Relaxed structures: In0.625Ga0.375As0.9375P0.0625/In0.5Al0.5As on InP(001)

Each layer is strained to the substrate's lattice, and an alloy is one quasirandom cell.

A superlattice of the two layers (Al12As46Ga9In27P2), relaxed in r2SCAN:
96
Lattice="8.3226 0 0 0 8.3226 0 0 0 35.3699" pbc="T T T"
Ga 4.208 4.194 0.723
In 8.288 4.199 0.674
Ga 4.243 8.279 0.746
In 8.245 8.276 0.707
As 2.17 4.183 2.089
As 2.169 8.3 2.08
As 6.162 4.252 2.213
P 6.15 8.229 2.199
In 6.211 2.035 3.647
In 2.111 2.078 3.637
Ga 6.198 6.291 3.608
In 2.1 6.246 3.68
As 4.279 6.252 5.126
As 8.189 6.253 5.074
As 0.002 2.076 5.19
As 4.158 2.077 5.242
In 4.206 4.202 6.739
In 8.272 4.202 6.725
In 4.199 8.287 6.748
In 8.279 8.287 6.735
As 2.086 4.268 8.264
As 2.085 8.215 8.262
As 6.232 0.003 8.378
As 6.231 4.158 8.383
In 2.118 2.072 9.729
Ga 6.214 2.077 9.743
Ga 6.223 6.245 9.725
Ga 2.115 6.25 9.713
As 0.006 6.25 11.011
As 8.218 2.067 11.121
As 4.174 6.253 11.151
As 4.277 2.063 11.263
Ga 4.203 4.194 12.559
In 8.291 4.196 12.605
Ga 4.238 8.28 12.631
In 8.248 8.279 12.644
As 2.184 0.01 13.997
As 2.203 4.152 13.97
As 6.123 4.273 14.08
P 6.133 8.207 14.103
In 6.176 2.048 15.499
In 2.135 6.232 15.538
Ga 6.167 6.276 15.521
In 2.149 2.093 15.577
As 8.212 6.163 16.913
As 8.294 2.166 17.031
As 4.257 6.256 17.086
As 4.198 2.071 17.207
Al 8.271 4.199 18.404
Al 4.202 4.196 18.463
Al 4.197 8.292 18.497
In 8.281 8.288 18.469
As 2.064 4.194 19.714
As 6.249 4.259 19.857
As 2.181 8.307 19.87
As 6.133 8.231 19.994
In 2.114 2.135 21.357
In 6.212 2.123 21.407
In 2.11 6.2 21.403
Al 6.213 6.205 21.38
As 8.209 6.236 22.794
As 0.015 2.082 22.905
As 4.279 6.125 22.903
As 4.149 2.192 23.014
Al 4.192 4.193 24.422
In 8.284 4.194 24.426
In 4.193 8.287 24.418
In 8.283 8.284 24.421
As 2.184 4.277 25.833
As 6.128 4.162 25.947
As 2.076 8.216 25.95
As 6.24 0.002 26.063
In 2.111 2.12 27.348
Al 2.108 6.208 27.341
Al 6.213 6.208 27.35
Al 6.212 2.116 27.356
As 0.002 6.118 28.657
As 8.214 2.196 28.769
As 4.158 6.235 28.75
As 4.272 2.084 28.86
Al 4.182 4.191 30.167
Al 8.293 4.192 30.195
Al 4.19 8.29 30.152
In 8.286 8.286 30.163
As 2.193 0.012 31.547
As 2.097 4.151 31.491
As 6.216 4.28 31.578
As 6.118 8.209 31.655
In 2.159 2.091 33.131
In 6.186 2.102 33.069
In 2.149 6.233 33.088
Al 6.186 6.225 33.097
As 8.226 6.248 34.436
As 8.306 2.068 34.562
As 4.269 6.232 34.666
As 4.209 2.08 34.788
